Relaxed structures: P-3m1 CaZn2P2(10-11) on Pm-3m SrTiO3(100)

2 cells of CaZn2P2(10-11) on 4 of SrTiO3(100), with [1-210] along [010]; the film is strained by +2.4% and −2.5% in the plane and +0.1% along its normal. The learned potential PET-MAD placed the film on the substrate, for up to three pairs of terminations. DFT then relaxed up to 6 Å on each side of the interface, with the rest of the substrate held and the rest of the film rigid, and the same atoms of each slab alone.

The interface (16 Ca, 60 O, 32 P, 20 Sr, 20 Ti and 32 Zn atoms), relaxed in r2SCAN+rVV10:
180
Lattice="3.902 0 0 0 15.6079 0 0 0 56" pbc="T T F"
O 1.948 1.948 6.931
O 1.948 5.85 6.931
O 1.948 9.752 6.931
O 1.948 13.654 6.931
Sr 0.004 0.002 7.14
Sr 0.004 3.904 7.14
Sr 0.004 7.806 7.14
Sr 0.004 11.708 7.14
Ti 1.952 1.952 8.832
Ti 1.952 5.854 8.832
Ti 1.952 9.756 8.832
Ti 1.952 13.658 8.832
O 3.901 1.949 8.877
O 1.95 3.9 8.877
O 3.901 5.851 8.877
O 1.95 7.802 8.877
O 3.901 9.753 8.877
O 1.95 11.704 8.877
O 3.901 13.655 8.877
O 1.95 15.606 8.877
O 1.95 1.949 10.843
O 1.95 5.851 10.843
O 1.95 9.753 10.843
O 1.95 13.655 10.843
Sr 0.002 0.001 10.885
Sr 0.002 3.903 10.885
Sr 0.002 7.805 10.885
Sr 0.002 11.707 10.885
O 1.951 0 12.778
O 0 1.951 12.778
Ti 1.951 1.951 12.778
O 1.951 3.902 12.778
O 0 5.853 12.778
Ti 1.951 5.853 12.778
O 1.951 7.804 12.778
O 0 9.755 12.778
Ti 1.951 9.755 12.778
O 1.951 11.706 12.778
O 0 13.657 12.778
Ti 1.951 13.657 12.778
Sr 0 0 14.729
O 1.951 1.951 14.729
Sr 0 3.902 14.729
O 1.951 5.853 14.729
Sr 0 7.804 14.729
O 1.951 9.755 14.729
Sr 0 11.706 14.729
O 1.951 13.657 14.729
O 1.951 0 16.68
O 0 1.951 16.68
Ti 1.951 1.951 16.68
O 1.951 3.902 16.68
O 0 5.853 16.68
Ti 1.951 5.853 16.68
O 1.951 7.804 16.68
O 0 9.755 16.68
Ti 1.951 9.755 16.68
O 1.951 11.706 16.68
O 0 13.657 16.68
Ti 1.951 13.657 16.68
Sr 0 0 18.631
O 1.951 1.951 18.631
Sr 0 3.902 18.631
O 1.951 5.853 18.631
Sr 0 7.804 18.631
O 1.951 9.755 18.631
Sr 0 11.706 18.631
O 1.951 13.657 18.631
O 0.044 1.954 20.582
Ti 1.963 1.959 20.578
O 1.957 3.893 20.618
O 3.862 5.843 20.561
Ti 1.923 5.87 20.563
O 1.925 7.802 20.555
Ti 1.933 9.763 20.578
O 3.861 9.758 20.582
O 1.95 11.697 20.618
O 0.044 13.647 20.562
Ti 1.971 13.674 20.563
O 1.982 15.606 20.555
Sr 0.101 0.033 22.508
Sr 3.868 3.924 22.517
O 1.808 5.892 22.509
Sr 3.799 7.837 22.509
Sr 0.031 11.726 22.518
O 2.098 13.696 22.51
O 2.1 1.869 22.554
O 1.804 9.673 22.554
O 3.726 5.962 24.331
O 0.179 13.767 24.331
O 2.044 3.888 24.385
Ti 1.704 5.884 24.421
O 1.858 11.692 24.384
Ti 2.194 13.689 24.419
O 0.208 1.816 24.49
Ti 2.048 2.031 24.49
O 3.695 9.62 24.49
Ti 1.854 9.833 24.49
O 1.771 7.761 24.668
O 2.133 15.566 24.67
Ca 3.573 7.76 26.171
Ca 0.327 15.564 26.168
Zn 3.072 4.256 26.527
Zn 0.835 12.058 26.526
P 1.165 5.473 26.995
P 2.741 13.274 26.994
P 2.623 2.017 27.19
P 1.283 9.818 27.19
Zn 0.791 3.071 28.102
Zn 3.114 10.875 28.102
Zn 1.065 5.992 29.291
Zn 2.843 13.797 29.289
P 3.009 7.109 29.965
P 0.899 14.912 29.965
Ca 2.836 1.418 30.149
Ca 1.071 9.223 30.149
P 0.904 3.621 30.39
P 3.002 11.425 30.39
Zn 2.889 4.843 31.072
Zn 1.017 12.647 31.071
Zn 2.93 7.51 32.324
Zn 0.979 15.313 32.324
P 2.93 0.909 33.038
P 0.979 8.713 33.038
Ca 0.978 3.076 33.249
Ca 2.929 10.88 33.249
P 2.927 5.245 33.462
P 0.976 13.049 33.462
Zn 0.976 6.447 34.175
Zn 2.927 14.251 34.175
Zn 2.93 1.32 35.415
Zn 0.979 9.124 35.415
P 0.979 2.523 36.129
P 2.93 10.327 36.129
Ca 2.929 4.69 36.34
Ca 0.978 12.494 36.34
P 0.976 6.859 36.552
P 2.927 14.663 36.552
Zn 0.976 0.257 37.265
Zn 2.927 8.061 37.265
Zn 0.979 2.934 38.505
Zn 2.93 10.738 38.505
P 2.93 4.137 39.219
P 0.979 11.941 39.219
Ca 0.978 6.304 39.43
Ca 2.929 14.108 39.43
P 0.976 0.669 39.642
P 2.927 8.473 39.642
Zn 2.927 1.871 40.355
Zn 0.976 9.675 40.355
Zn 2.93 4.548 41.595
Zn 0.979 12.352 41.595
P 0.979 5.751 42.309
P 2.93 13.555 42.309
Ca 0.978 0.114 42.52
Ca 2.929 7.918 42.52
P 2.927 2.283 42.732
P 0.976 10.087 42.732
Zn 0.976 3.485 43.445
Zn 2.927 11.289 43.445
Zn 0.979 6.162 44.685
Zn 2.93 13.966 44.685
P 2.928 7.378 45.355
P 0.977 15.182 45.355
Ca 2.927 1.746 45.59
Ca 0.976 9.55 45.59
P 0.976 3.919 45.818
P 2.927 11.723 45.818
Zn 2.928 5.146 46.55
Zn 0.977 12.95 46.55
Zn 0.976 0.208 47.644
Zn 2.927 8.012 47.644
P 2.926 1.236 48.556
P 0.975 9.04 48.556
Ca 0.976 3.389 48.67
Ca 2.927 11.193 48.67
P 2.928 5.515 48.951
P 0.977 13.319 48.951
Zn 0.977 6.752 49.085
Zn 2.928 14.556 49.085

The strained slab of P-3m1 CaZn2P2(10-11) alone (16 Ca, 32 P and 32 Zn atoms), relaxed in r2SCAN+rVV10:
80
Lattice="3.902 0 0 0 15.6079 0 0 0 35.84" pbc="T T F"
Zn 2.927 4.241 6.715
Zn 0.976 12.045 6.714
P 0.976 5.478 6.839
P 2.927 13.282 6.839
Ca 2.927 7.591 7.128
Ca 0.976 15.395 7.129
P 2.927 1.948 7.246
P 0.976 9.752 7.246
Zn 0.976 2.97 8.144
Zn 2.927 10.774 8.143
Zn 0.977 5.851 9.243
Zn 2.928 13.655 9.243
P 2.928 7.053 9.985
P 0.978 14.857 9.986
Ca 2.928 1.419 10.213
Ca 0.977 9.223 10.213
P 0.977 3.607 10.437
P 2.928 11.411 10.437
Zn 2.928 4.8 11.129
Zn 0.977 12.604 11.129
Zn 2.931 7.504 12.362
Zn 0.98 15.308 12.362
P 2.932 0.903 13.076
P 0.98 8.707 13.076
Ca 0.979 3.071 13.287
Ca 2.93 10.875 13.287
P 2.929 5.239 13.499
P 0.978 13.043 13.499
Zn 0.977 6.441 14.212
Zn 2.928 14.245 14.212
Zn 2.931 1.314 15.452
Zn 0.98 9.118 15.452
P 0.98 2.517 16.166
P 2.932 10.321 16.166
Ca 2.93 4.685 16.377
Ca 0.979 12.489 16.377
P 0.978 6.854 16.589
P 2.929 14.657 16.589
Zn 0.977 0.251 17.302
Zn 2.928 8.055 17.302
Zn 0.98 2.928 18.543
Zn 2.931 10.732 18.543
P 2.932 4.131 19.256
P 0.98 11.935 19.256
Ca 0.979 6.299 19.468
Ca 2.93 14.103 19.468
P 0.978 0.663 19.68
P 2.929 8.467 19.68
Zn 2.928 1.865 20.393
Zn 0.977 9.669 20.393
Zn 2.931 4.542 21.633
Zn 0.98 12.346 21.633
P 0.98 5.745 22.347
P 2.932 13.549 22.347
Ca 0.979 0.109 22.558
Ca 2.93 7.913 22.558
P 2.929 2.278 22.77
P 0.978 10.082 22.77
Zn 0.977 3.479 23.483
Zn 2.928 11.283 23.483
Zn 0.98 6.156 24.723
Zn 2.931 13.96 24.723
P 2.929 7.373 25.392
P 0.978 15.177 25.392
Ca 2.928 1.741 25.628
Ca 0.977 9.544 25.628
P 0.977 3.914 25.856
P 2.928 11.718 25.856
Zn 2.929 5.14 26.588
Zn 0.978 12.944 26.588
Zn 0.978 0.203 27.682
Zn 2.929 8.007 27.682
P 2.928 1.231 28.594
P 0.977 9.035 28.594
Ca 0.977 3.384 28.708
Ca 2.928 11.188 28.708
P 2.93 5.51 28.989
P 0.979 13.314 28.989
Zn 0.978 6.747 29.123
Zn 2.929 14.551 29.123

The interface (16 Ca, 60 O, 32 P, 20 Sr, 20 Ti and 32 Zn atoms), relaxed in r2SCAN+rVV10:
180
Lattice="3.902 0 0 0 15.6079 0 0 0 56" pbc="T T F"
O 1.989 0.034 6.887
O 0.046 1.979 6.893
O 1.989 3.936 6.887
O 0.046 5.881 6.893
O 1.989 7.838 6.887
O 0.046 9.783 6.893
O 1.989 11.74 6.887
O 0.046 13.685 6.893
Ti 1.89 1.905 6.981
Ti 1.89 5.807 6.981
Ti 1.89 9.709 6.981
Ti 1.89 13.611 6.981
Sr 3.867 3.886 8.721
Sr 3.867 7.788 8.721
Sr 3.867 11.69 8.721
Sr 3.867 15.592 8.721
O 1.97 1.957 8.821
O 1.97 5.859 8.821
O 1.97 9.761 8.821
O 1.97 13.663 8.821
O 1.979 0.001 10.772
Ti 1.908 1.948 10.789
O 0.022 1.952 10.772
O 1.979 3.902 10.772
Ti 1.908 5.85 10.789
O 0.022 5.854 10.772
O 1.979 7.804 10.772
O 0.022 9.755 10.772
Ti 1.908 9.752 10.789
O 1.979 11.706 10.772
O 0.022 13.658 10.772
Ti 1.908 13.654 10.789
Sr 0 0 12.711
O 1.951 1.951 12.711
Sr 0 3.902 12.711
O 1.951 5.853 12.711
Sr 0 7.804 12.711
O 1.951 9.755 12.711
Sr 0 11.706 12.711
O 1.951 13.657 12.711
O 1.951 0 14.662
O 0 1.951 14.662
Ti 1.951 1.951 14.662
O 1.951 3.902 14.662
O 0 5.853 14.662
Ti 1.951 5.853 14.662
O 1.951 7.804 14.662
O 0 9.755 14.662
Ti 1.951 9.755 14.662
O 1.951 11.706 14.662
O 0 13.657 14.662
Ti 1.951 13.657 14.662
Sr 0 0 16.613
O 1.951 1.951 16.613
Sr 0 3.902 16.613
O 1.951 5.853 16.613
Sr 0 7.804 16.613
O 1.951 9.755 16.613
Sr 0 11.706 16.613
O 1.951 13.657 16.613
O 1.951 0 18.564
O 0 1.951 18.564
Ti 1.951 1.951 18.564
O 1.951 3.902 18.564
O 0 5.853 18.564
Ti 1.951 5.853 18.564
O 1.951 7.804 18.564
O 0 9.755 18.564
Ti 1.951 9.755 18.564
O 1.951 11.706 18.564
O 0 13.657 18.564
Ti 1.951 13.657 18.564
Sr 0.023 0.021 20.467
O 2.001 1.968 20.51
Sr 0.001 3.889 20.475
O 1.903 5.83 20.503
Sr 3.877 7.824 20.467
O 1.903 9.772 20.51
Sr 3.899 11.692 20.475
O 2.001 13.635 20.504
O 2.009 0.004 22.408
O 3.835 5.847 22.428
O 1.895 7.808 22.407
O 0.07 13.651 22.428
O 0.074 1.971 22.467
Ti 2.01 1.972 22.524
O 1.952 3.9 22.494
Ti 1.897 5.856 22.459
Ti 1.889 9.775 22.524
O 3.831 9.774 22.466
O 1.953 11.703 22.494
Ti 2.001 13.659 22.459
Sr 0.125 0.005 24.134
Sr 3.776 7.809 24.134
Sr 3.896 3.939 24.285
Sr 0.003 11.741 24.284
O 1.784 5.877 24.391
O 2.121 13.68 24.391
O 2.149 1.891 24.46
O 1.755 9.694 24.46
Zn 1.373 6.118 26.398
Zn 2.533 13.922 26.398
Ca 2.576 1.693 26.963
P 3.276 7.345 27.027
Ca 1.329 9.498 26.963
P 0.63 15.148 27.027
P 0.912 3.909 27.291
P 2.995 11.712 27.291
Zn 2.935 4.995 28.173
Zn 0.972 12.799 28.174
Zn 0.855 0.021 29.353
Zn 3.053 7.825 29.354
P 2.826 1.217 30.007
P 1.081 9.021 30.007
Ca 0.93 3.363 30.229
Ca 2.978 11.167 30.229
P 2.916 5.545 30.477
P 0.991 13.35 30.477
Zn 0.984 6.752 31.16
Zn 2.923 14.556 31.16
Zn 2.93 1.647 32.392
Zn 0.979 9.451 32.392
P 0.98 2.85 33.106
P 2.931 10.654 33.106
Ca 2.929 5.017 33.318
Ca 0.978 12.821 33.318
P 0.977 7.186 33.529
P 2.928 14.99 33.529
Zn 0.976 0.584 34.243
Zn 2.927 8.388 34.243
Zn 0.979 3.261 35.483
Zn 2.93 11.065 35.483
P 2.931 4.464 36.197
P 0.98 12.268 36.197
Ca 0.978 6.631 36.408
Ca 2.929 14.435 36.408
P 0.977 0.996 36.62
P 2.928 8.8 36.62
Zn 2.927 2.198 37.333
Zn 0.976 10.002 37.333
Zn 2.93 4.875 38.573
Zn 0.979 12.679 38.573
P 0.98 6.078 39.287
P 2.931 13.882 39.287
Ca 0.978 0.441 39.498
Ca 2.929 8.245 39.498
P 2.928 2.61 39.71
P 0.977 10.414 39.71
Zn 0.976 3.812 40.423
Zn 2.927 11.616 40.423
Zn 0.979 6.489 41.663
Zn 2.93 14.293 41.663
P 2.931 7.692 42.377
P 0.98 15.496 42.377
Ca 2.929 2.055 42.588
Ca 0.978 9.859 42.588
P 0.977 4.224 42.8
P 2.928 12.028 42.8
Zn 2.927 5.426 43.513
Zn 0.976 13.23 43.513
Zn 0.979 0.299 44.753
Zn 2.93 8.103 44.753
P 2.928 1.516 45.423
P 0.977 9.32 45.423
Ca 0.976 3.687 45.658
Ca 2.927 11.491 45.658
P 2.927 5.86 45.886
P 0.976 13.664 45.886
Zn 0.977 7.087 46.618
Zn 2.928 14.891 46.618
Zn 2.928 2.15 47.712
Zn 0.977 9.954 47.712
P 0.976 3.177 48.624
P 2.927 10.981 48.624
Ca 2.927 5.33 48.738
Ca 0.976 13.134 48.738
P 0.978 7.456 49.019
P 2.929 15.26 49.019
Zn 0.977 0.89 49.153
Zn 2.928 8.694 49.153
